Relaxed structures: P-4m2 AlInAs2(100) [zincblende (110)] on Pm-3m BaZrO3(110)

1 cell of AlInAs2(100) on 1 of BaZrO3(110), with [010] along [001]; the film is strained by +1.3% and +0.6% in the plane and −0.5% along its normal. The learned potential PET-MAD placed the film on the substrate, for up to three pairs of terminations. DFT then relaxed up to 6 Å on each side of the interface, with the rest of the substrate held and the rest of the film rigid, and the same atoms of each slab alone.

The interface (6 Al, 12 As, 7 Ba, 6 In, 21 O and 7 Zr atoms), relaxed in r2SCAN+rVV10:
59
Lattice="4.1947 0 0 0 5.9322 0 0 0 57.6" pbc="T T F"
O 2.1 4.788 6.639
Ba 0.002 0.053 7.633
O 0.003 2.798 7.58
Zr 2.099 3.191 7.705
O 2.098 1.334 9.027
O 2.096 4.259 9.352
Zr 2.097 0.036 10.636
O 0.001 5.914 10.635
Ba 0.001 2.973 10.682
O 2.097 1.483 12.134
O 2.097 4.449 12.134
Ba 0 0 13.618
O 0 2.966 13.618
Zr 2.097 2.966 13.618
O 2.097 1.483 15.101
O 2.097 4.449 15.101
O 0 0 16.584
Zr 2.097 0 16.584
Ba 0 2.966 16.584
O 2.097 1.483 18.067
O 2.097 4.449 18.067
Ba 0 0 19.55
O 0 2.966 19.55
Zr 2.097 2.966 19.55
O 2.097 1.483 21.033
O 2.097 4.449 21.033
Ba 4.181 2.992 22.438
O 0.002 0.02 22.482
Zr 2.1 0.002 22.53
O 2.064 4.285 23.838
O 2.133 1.187 24.251
O 4.189 2.957 25.078
Zr 2.057 2.968 25.336
Ba 0.037 5.812 25.599
O 2.337 4.409 26.782
As 0.535 2.101 28.052
Al 2.573 3.53 28.329
In 0.607 0.596 30.196
As 2.697 4.941 30.31
As 0.58 2.189 32.294
Al 2.678 3.534 32.334
In 0.582 0.58 34.377
As 2.68 4.914 34.378
As 0.585 2.21 36.436
Al 2.681 3.547 36.437
In 0.582 0.58 38.495
As 2.68 4.914 38.496
As 0.585 2.21 40.554
Al 2.681 3.547 40.555
In 0.582 0.58 42.612
As 2.68 4.914 42.614
As 0.585 2.21 44.672
Al 2.681 3.547 44.673
In 0.587 0.564 46.703
As 2.685 4.889 46.744
As 0.59 2.206 48.792
Al 2.688 3.544 48.853
In 0.586 0.143 50.366
As 2.685 4.709 51.016

The strained slab of P-4m2 AlInAs2(100) [zincblende (110)] alone (6 Al, 12 As and 6 In atoms), relaxed in r2SCAN+rVV10:
24
Lattice="4.1947 0 0 0 5.9322 0 0 0 38.4" pbc="T T F"
As 0.576 2.097 7.633
Al 2.674 3.166 8.388
In 0.578 0.636 9.853
As 2.675 4.973 10.025
As 0.578 2.204 12.006
Al 2.675 3.563 12.068
In 0.577 0.609 14.102
As 2.675 4.943 14.104
As 0.579 2.24 16.162
Al 2.676 3.576 16.163
In 0.577 0.609 18.221
As 2.675 4.943 18.222
As 0.579 2.24 20.28
Al 2.676 3.576 20.281
In 0.577 0.609 22.338
As 2.675 4.943 22.34
As 0.579 2.24 24.398
Al 2.676 3.576 24.399
In 0.582 0.594 26.429
As 2.68 4.918 26.47
As 0.585 2.235 28.518
Al 2.683 3.573 28.579
In 0.581 0.172 30.092
As 2.68 4.739 30.742

The interface (6 Al, 12 As, 7 Ba, 6 In, 21 O and 7 Zr atoms), relaxed in r2SCAN+rVV10:
59
Lattice="4.1947 0 0 0 5.9322 0 0 0 57.6" pbc="T T F"
O 2.1 4.788 6.533
Ba 0.002 0.053 7.527
O 0.003 2.798 7.475
Zr 2.099 3.191 7.599
O 2.098 1.334 8.921
O 2.096 4.259 9.247
Zr 2.097 0.036 10.531
O 0.001 5.914 10.529
Ba 0.001 2.973 10.577
O 2.097 1.483 12.029
O 2.097 4.449 12.029
Ba 0 0 13.512
O 0 2.966 13.512
Zr 2.097 2.966 13.512
O 2.097 1.483 14.995
O 2.097 4.449 14.995
O 0 0 16.478
Zr 2.097 0 16.478
Ba 0 2.966 16.478
O 2.097 1.483 17.961
O 2.097 4.449 17.961
Ba 0 0 19.444
O 0 2.966 19.444
Zr 2.097 2.966 19.444
O 2.097 1.483 20.927
O 2.097 4.449 20.927
O 0.005 0.008 22.388
Zr 2.104 0.014 22.418
Ba 4.184 2.984 22.354
O 2.062 4.269 23.711
O 2.141 1.231 24.103
O 0.001 2.887 25.115
Zr 2.076 3.036 25.252
Ba 0.06 5.91 25.483
O 2.333 4.535 26.573
As 0.937 1.948 28.118
In 3.001 3.538 28.398
Al 1.003 0.72 30.224
As 3.097 5.316 30.275
As 0.994 2.07 32.311
In 3.091 3.661 32.321
Al 0.999 0.701 34.372
As 3.097 5.297 34.37
As 0.998 2.068 36.431
In 3.094 3.666 36.429
Al 0.999 0.701 38.49
As 3.097 5.297 38.488
As 0.998 2.068 40.548
In 3.094 3.666 40.547
Al 0.999 0.701 42.608
As 3.097 5.297 42.606
As 0.998 2.068 44.666
In 3.094 3.666 44.665
Al 1 0.683 46.701
As 3.098 5.267 46.752
As 1.005 2.098 48.732
In 3.104 3.692 48.901
Al 0.997 0.307 50.377
As 3.097 5.167 51.112

The strained slab of P-4m2 AlInAs2(100) [zincblende (110)] alone (6 Al, 12 As and 6 In atoms), relaxed in r2SCAN+rVV10:
24
Lattice="4.1947 0 0 0 5.9322 0 0 0 38.4" pbc="T T F"
As 1.023 1.872 7.659
In 3.12 3.238 8.305
Al 1.028 0.709 9.822
As 3.125 5.302 9.875
As 1.03 2.055 11.933
In 3.128 3.665 11.967
Al 1.025 0.711 14
As 3.123 5.306 13.998
As 1.025 2.078 16.059
In 3.121 3.676 16.057
Al 1.025 0.711 18.118
As 3.123 5.306 18.116
As 1.025 2.078 20.177
In 3.121 3.676 20.175
Al 1.025 0.711 22.236
As 3.123 5.306 22.234
As 1.025 2.078 24.295
In 3.121 3.676 24.293
Al 1.027 0.693 26.329
As 3.125 5.276 26.381
As 1.032 2.107 28.361
In 3.13 3.702 28.529
Al 1.024 0.316 30.006
As 3.124 5.177 30.741
